Relaxed point defects in Si (Fd-3m)

Each is one defect in a periodic cell, named by the atoms that it adds and removes. Nearby atoms may have rearranged, and its site needn't be the most stable one. Unless it was free, the lattice is the bulk crystal's, which may come from another functional.

One interstitial Si atom (Si129, charge +2), relaxed in r2SCAN:
129
Lattice="10.8886 -10.8886 0 10.8886 0 10.8886 0 -10.8886 10.8886" pbc="T T T"
Si 10.159 -8.798 1.99
Si 7.473 -6.109 2.046
Si 4.783 -3.418 2.047
Si 2.095 -0.735 1.981
Si 11.569 -12.983 3.4
Si 8.794 -10.207 3.401
Si 11.591 -10.212 3.409
Si 6.116 -7.482 3.394
Si 3.405 -4.771 3.394
Si 10.148 -11.626 4.819
Si 7.467 -8.827 4.775
Si 12.991 -8.781 4.823
Si 4.762 -6.125 4.76
Si 10.19 -6.103 4.776
Si 2.061 -3.421 4.776
Si 7.489 -3.399 4.762
Si 4.785 -0.698 4.777
Si 11.564 -15.661 6.123
Si 14.303 -12.94 6.128
Si 6.116 -10.212 6.122
Si 3.399 -7.488 6.116
Si 8.836 -7.473 6.128
Si 6.125 -4.763 6.114
Si 8.79 -12.988 6.19
Si 11.57 -10.206 6.177
Si 10.222 -14.307 7.5
Si 7.47 -11.554 7.499
Si 12.951 -11.587 7.495
Si 15.672 -8.858 7.501
Si 4.763 -8.84 7.478
Si 10.19 -8.824 7.496
Si 2.048 -6.126 7.479
Si 7.478 -6.114 7.485
Si 12.919 -6.105 7.501
Si 4.774 -3.41 7.486
Si 10.204 -3.4 7.479
Si 7.489 -0.684 7.479
Si 11.564 -18.371 8.835
Si 8.84 -15.653 8.848
Si 14.289 -15.65 8.841
Si 6.124 -12.938 8.847
Si 17.013 -12.925 8.842
Si 3.406 -10.212 8.834
Si 6.127 -7.488 8.841
Si 8.851 -4.764 8.841
Si 11.566 -12.929 8.853
Si 8.848 -10.211 8.853
Si 14.292 -10.203 8.853
Si 11.574 -7.484 8.854
Si 10.22 -17 10.193
Si 7.49 -14.287 10.209
Si 12.938 -14.289 10.204
Si 4.778 -11.556 10.191
Si 10.21 -11.567 10.209
Si 15.652 -11.573 10.203
Si 18.363 -8.856 10.193
Si 2.061 -8.828 10.183
Si 7.488 -8.839 10.203
Si 12.93 -8.847 10.209
Si 4.773 -6.115 10.191
Si 10.204 -6.124 10.203
Si 15.651 -6.127 10.21
Si 7.479 -3.409 10.191
Si 12.92 -3.415 10.192
Si 10.192 -0.697 10.182
Si 11.569 -21.095 11.512
Si 8.788 -18.314 11.514
Si 3.469 -12.996 11.51
Si 14.301 -18.363 11.552
Si 6.127 -15.653 11.56
Si 17.014 -15.65 11.565
Si 11.566 -15.642 11.564
Si 8.849 -12.928 11.569
Si 14.288 -12.925 11.569
Si 19.726 -12.937 11.552
Si 6.135 -10.211 11.564
Si 11.57 -10.207 11.568
Si 17.005 -10.203 11.564
Si 8.852 -7.489 11.568
Si 14.29 -7.486 11.57
Si 11.573 -4.772 11.564
Si 12.95 -16.996 12.905
Si 10.211 -14.285 12.926
Si 15.652 -14.289 12.918
Si 7.492 -11.566 12.926
Si 12.929 -11.566 12.927
Si 18.359 -11.585 12.905
Si 4.78 -8.825 12.903
Si 10.211 -8.848 12.926
Si 15.648 -8.848 12.927
Si 7.488 -6.124 12.916
Si 12.929 -6.128 12.927
Si 10.19 -3.417 12.903
Si 14.347 -21.095 14.289
Si 17.024 -18.372 14.293
Si 11.569 -18.319 14.288
Si 19.735 -15.66 14.292
Si 8.846 -15.641 14.283
Si 14.293 -15.642 14.294
Si 6.135 -12.93 14.283
Si 11.57 -12.926 14.288
Si 17.005 -12.93 14.294
Si 8.851 -10.207 14.287
Si 14.288 -10.207 14.288
Si 11.569 -7.488 14.288
Si 15.668 -16.998 15.634
Si 12.929 -14.283 15.646
Si 18.362 -14.304 15.634
Si 10.211 -11.566 15.645
Si 15.647 -11.566 15.646
Si 7.494 -8.847 15.646
Si 12.928 -8.848 15.645
Si 10.21 -6.129 15.646
Si 17.025 -21.089 17.012
Si 19.738 -18.374 17.01
Si 17.014 -15.651 17.021
Si 11.575 -15.642 17.011
Si 8.852 -12.925 17.006
Si 14.29 -12.927 17.01
Si 11.569 -10.207 17.007
Si 14.354 -18.312 17.084
Si 18.379 -17.016 18.368
Si 15.649 -14.286 18.368
Si 12.929 -11.566 18.364
Si 10.21 -8.847 18.364
Si 19.734 -21.089 19.724
Si 17.017 -18.365 19.737
Si 14.301 -15.649 19.737
Si 11.575 -12.932 19.723
